Relaxed structures: I4/mmm RbAgO(110) on P-421m BaS3(100)

3 cells of RbAgO(110) on 4 of BaS3(100), with [1-1-3] along [01-2]; the film is strained by −2.5% and −3.4% in the plane and +2.3% along its normal. The learned potential PET-MAD placed the film on the substrate, for up to three pairs of terminations. DFT then relaxed up to 6 Å on each side of the interface, with the rest of the substrate held and the rest of the film rigid, and the same atoms of each slab alone.

The interface (36 Ag, 24 Ba, 36 O, 36 Rb and 72 S atoms), relaxed in r2SCAN+rVV10:
204
Lattice="8.3276 6.8689 0 -8.3276 6.8689 0 0 0 56" pbc="T T F"
S -6.192 8.303 6.951
S -2.028 8.303 6.951
S 2.136 8.303 6.951
S 6.299 8.303 6.951
S -5.072 7.006 8.087
S -0.909 7.006 8.087
S 3.255 7.006 8.087
S 7.419 7.006 8.087
Ba -0.02 3.363 8.422
Ba -4.183 10.231 8.422
Ba -0.02 10.231 8.422
Ba 4.144 10.231 8.422
S -6.19 5.71 9.338
S -2.027 5.71 9.338
S 2.137 5.71 9.338
S 6.301 5.71 9.338
S -2.176 2.168 10.494
S 1.988 2.168 10.494
S -2.176 9.036 10.494
S 1.987 9.037 10.494
S -3.308 3.409 11.72
S 0.856 3.409 11.72
Ba -4.191 6.821 11.652
Ba -0.027 6.821 11.652
Ba 4.136 6.821 11.652
S -3.308 10.277 11.72
S 0.856 10.277 11.72
Ba -0.027 13.69 11.652
S -2.177 4.665 12.913
S 1.986 4.665 12.913
S -2.177 11.534 12.913
S 1.987 11.534 12.913
S -6.15 8.1 13.886
S -1.987 8.1 13.886
S 2.177 8.1 13.886
S 6.341 8.1 13.886
Ba -4.164 3.434 15.117
Ba 0 3.434 15.117
Ba 4.164 3.434 15.117
S -5.028 6.869 15.117
S -0.864 6.869 15.117
S 3.3 6.869 15.117
S 7.464 6.869 15.117
Ba 0 10.303 15.117
S -6.15 5.638 16.347
S -1.986 5.638 16.347
S 2.177 5.638 16.347
S 6.341 5.638 16.347
S -2.177 2.204 17.32
S 1.986 2.204 17.32
S -2.177 9.072 17.32
S 1.987 9.072 17.32
Ba 0 0 18.551
S -3.3 3.434 18.551
S 0.864 3.434 18.551
Ba -4.164 6.869 18.551
Ba 0 6.869 18.551
Ba 4.164 6.869 18.551
S -3.3 10.303 18.551
S 0.864 10.303 18.551
S -2.177 4.665 19.782
S 1.986 4.665 19.782
S -2.177 11.534 19.782
S 1.987 11.534 19.782
S -6.15 8.1 20.755
S -1.987 8.1 20.755
S 2.177 8.1 20.755
S 6.341 8.1 20.755
Ba 0.016 3.422 22.027
S 7.464 6.85 21.963
S -5.016 6.864 21.971
S -0.856 6.869 21.982
S 3.302 6.86 21.975
Ba -4.149 10.27 22.027
Ba 0.019 10.258 22.028
Ba 4.183 10.275 22.023
S -6.137 5.616 23.207
S -1.973 5.637 23.232
S 2.175 5.632 23.22
S 6.332 5.61 23.195
S -2.155 2.296 24.329
S 2.018 2.266 24.309
S -2.151 9.13 24.318
S 2.026 9.163 24.337
Ba 0.015 13.68 25.229
Ba -4.162 6.807 25.321
Ba 4.196 6.82 25.29
Ba 0.021 6.853 25.359
S -3.264 3.572 25.596
S 0.9 3.557 25.552
S -3.258 10.43 25.567
S 0.868 10.447 25.553
S 2.045 4.842 26.688
S -2.094 4.851 26.723
S -2.149 11.744 26.715
S 1.968 11.739 26.749
Rb -0.049 3.112 29.228
Rb -2.859 9.892 29.464
Rb 2.752 9.88 29.492
Rb -0.052 12.261 29.586
Rb -2.847 5.456 29.903
Rb 2.739 5.451 29.869
Ag -0.055 7.644 29.936
O -2.779 2.787 30.027
O 2.68 2.787 30.022
O -5.633 5.624 30.026
O -0.053 5.633 30.015
Ag -5.644 7.642 29.954
Ag 5.547 7.64 29.974
O -0.055 9.654 29.992
O 5.53 5.623 30.056
Ag -0.064 9.677 32.041
Ag -2.809 2.785 32.073
Ag 2.686 2.786 32.067
Ag -5.651 5.593 32.072
Ag -0.061 5.589 32.062
Ag 5.523 5.589 32.095
O -2.847 2.789 34.127
O 2.704 2.788 34.122
O -5.626 5.594 34.125
O -0.071 5.599 34.114
O 5.482 5.595 34.146
Ag -5.623 7.626 34.134
Ag -0.072 7.632 34.111
Ag 5.479 7.627 34.146
O -0.072 9.663 34.097
Rb -0.071 2.873 34.346
Rb -2.847 5.508 34.346
Rb 2.705 5.508 34.346
Rb -2.847 9.742 34.346
Rb 2.705 9.742 34.346
Rb -0.071 12.377 34.346
Rb -2.847 2.874 36.967
Rb 2.705 2.874 36.967
Rb -5.622 5.508 36.967
Rb -0.071 5.508 36.967
Rb 5.481 5.508 36.967
Rb -0.071 9.743 36.967
Ag -0.071 0.756 37.212
O -0.071 2.787 37.212
O -2.847 5.595 37.213
O 2.705 5.595 37.213
Ag -2.847 7.625 37.212
Ag 2.705 7.625 37.212
O -2.847 9.655 37.212
O 2.704 9.655 37.212
O -0.071 12.464 37.213
Ag -0.072 2.815 39.263
Ag -2.847 5.566 39.264
Ag 2.704 5.566 39.264
Ag -2.847 9.684 39.263
Ag 2.704 9.684 39.263
Ag -0.071 12.435 39.264
Ag -0.071 0.756 41.314
O -0.071 2.787 41.314
O -2.847 5.595 41.315
O 2.705 5.595 41.315
Ag -2.847 7.625 41.314
Ag 2.704 7.625 41.314
O -2.847 9.656 41.314
O 2.705 9.656 41.314
O -0.071 12.464 41.315
Rb -2.847 2.873 41.559
Rb 2.705 2.873 41.559
Rb -5.622 5.508 41.559
Rb -0.071 5.508 41.559
Rb 5.481 5.508 41.559
Rb -0.071 9.742 41.559
Rb -0.071 2.874 44.179
Rb -2.846 5.508 44.179
Rb 2.705 5.508 44.179
Rb -2.847 9.743 44.179
Rb 2.705 9.743 44.179
Rb -0.071 12.377 44.179
O -2.847 2.786 44.425
O 2.704 2.787 44.425
O -5.623 5.595 44.425
O -0.071 5.595 44.425
O 5.481 5.595 44.425
Ag -5.623 7.625 44.425
Ag -0.071 7.625 44.425
Ag 5.48 7.625 44.425
O -0.071 9.655 44.425
Ag -2.845 2.845 46.474
Ag 2.707 2.845 46.474
Ag -5.617 5.542 46.477
Ag -0.065 5.542 46.477
Ag 5.487 5.542 46.477
Ag -0.069 9.713 46.474
O -2.843 2.794 48.519
O 2.708 2.795 48.519
O -5.613 5.585 48.524
O -0.061 5.585 48.524
O 5.491 5.585 48.524
Ag -5.616 7.624 48.522
Ag -0.064 7.624 48.522
Ag 5.487 7.624 48.522
O -0.067 9.663 48.519
Rb -0.066 2.939 48.969
Rb -2.839 5.441 48.969
Rb 2.713 5.441 48.969
Rb -2.842 9.808 48.969
Rb 2.71 9.808 48.969
Rb -0.063 12.31 48.969

The strained slab of I4/mmm RbAgO(110) alone (36 Ag, 36 O and 36 Rb atoms), relaxed in r2SCAN+rVV10:
108
Lattice="8.3276 6.8689 0 -8.3276 6.8689 0 0 0 33.6" pbc="T T F"
Rb -0.075 2.958 7.172
Rb -2.849 5.451 7.168
Rb 2.701 5.452 7.173
Rb -2.851 9.826 7.174
Rb 2.701 9.826 7.176
Rb -0.073 12.323 7.186
O -2.85 2.802 7.535
O 2.7 2.802 7.536
O -5.622 5.608 7.537
O -0.074 5.608 7.535
O 5.476 5.608 7.536
Ag -5.624 7.639 7.539
Ag -0.075 7.639 7.539
Ag 5.477 7.639 7.538
O -0.075 9.671 7.538
Ag -2.853 2.836 9.588
Ag 2.698 2.836 9.589
Ag -5.626 5.575 9.589
Ag -0.077 5.574 9.588
Ag 5.473 5.574 9.588
Ag -0.078 9.703 9.591
O -2.856 2.804 11.64
O 2.695 2.804 11.64
O -5.632 5.606 11.64
O -0.08 5.606 11.639
O 5.471 5.606 11.64
Ag -5.632 7.64 11.637
Ag -0.08 7.639 11.638
Ag 5.472 7.64 11.637
O -0.081 9.672 11.642
Rb -0.08 2.888 11.886
Rb -2.856 5.523 11.886
Rb 2.696 5.523 11.886
Rb -2.856 9.757 11.886
Rb 2.696 9.757 11.886
Rb -0.08 12.392 11.886
Rb -2.856 2.889 14.506
Rb 2.696 2.889 14.506
Rb -5.632 5.523 14.506
Rb -0.08 5.523 14.506
Rb 5.472 5.523 14.506
Rb -0.08 9.757 14.506
Ag -0.08 0.771 14.752
O -0.081 2.801 14.752
O -2.856 5.61 14.752
O 2.696 5.61 14.752
Ag -2.856 7.64 14.752
Ag 2.696 7.64 14.752
O -2.856 9.67 14.752
O 2.695 9.67 14.752
O -0.08 12.479 14.752
Ag -0.081 2.83 16.803
Ag -2.857 5.581 16.803
Ag 2.695 5.581 16.803
Ag -2.857 9.699 16.803
Ag 2.695 9.699 16.803
Ag -0.081 12.45 16.803
Ag -0.081 0.771 18.854
O -0.08 2.802 18.854
O -2.856 5.61 18.854
O 2.695 5.61 18.854
Ag -2.856 7.64 18.854
Ag 2.695 7.64 18.854
O -2.856 9.671 18.854
O 2.696 9.67 18.854
O -0.08 12.479 18.854
Rb -2.856 2.888 19.098
Rb 2.696 2.888 19.098
Rb -5.632 5.523 19.098
Rb -0.08 5.523 19.098
Rb 5.472 5.523 19.098
Rb -0.08 9.757 19.098
Rb -0.08 2.889 21.719
Rb -2.856 5.523 21.719
Rb 2.696 5.523 21.719
Rb -2.856 9.757 21.719
Rb 2.696 9.758 21.719
Rb -0.08 12.392 21.719
O -2.856 2.801 21.964
O 2.695 2.801 21.964
O -5.632 5.61 21.965
O -0.08 5.61 21.965
O 5.471 5.61 21.965
Ag -5.632 7.64 21.965
Ag -0.08 7.64 21.965
Ag 5.471 7.64 21.965
O -0.081 9.67 21.964
Ag -2.854 2.86 24.013
Ag 2.697 2.859 24.013
Ag -5.626 5.557 24.016
Ag -0.074 5.557 24.016
Ag 5.478 5.557 24.016
Ag -0.078 9.728 24.013
O -2.852 2.809 26.058
O 2.699 2.809 26.058
O -5.622 5.6 26.063
O -0.07 5.6 26.063
O 5.481 5.6 26.063
Ag -5.625 7.639 26.061
Ag -0.074 7.639 26.061
Ag 5.478 7.639 26.061
O -0.077 9.678 26.058
Rb -0.075 2.954 26.509
Rb -2.848 5.456 26.508
Rb 2.704 5.456 26.508
Rb -2.851 9.823 26.509
Rb 2.701 9.823 26.509
Rb -0.072 12.325 26.508
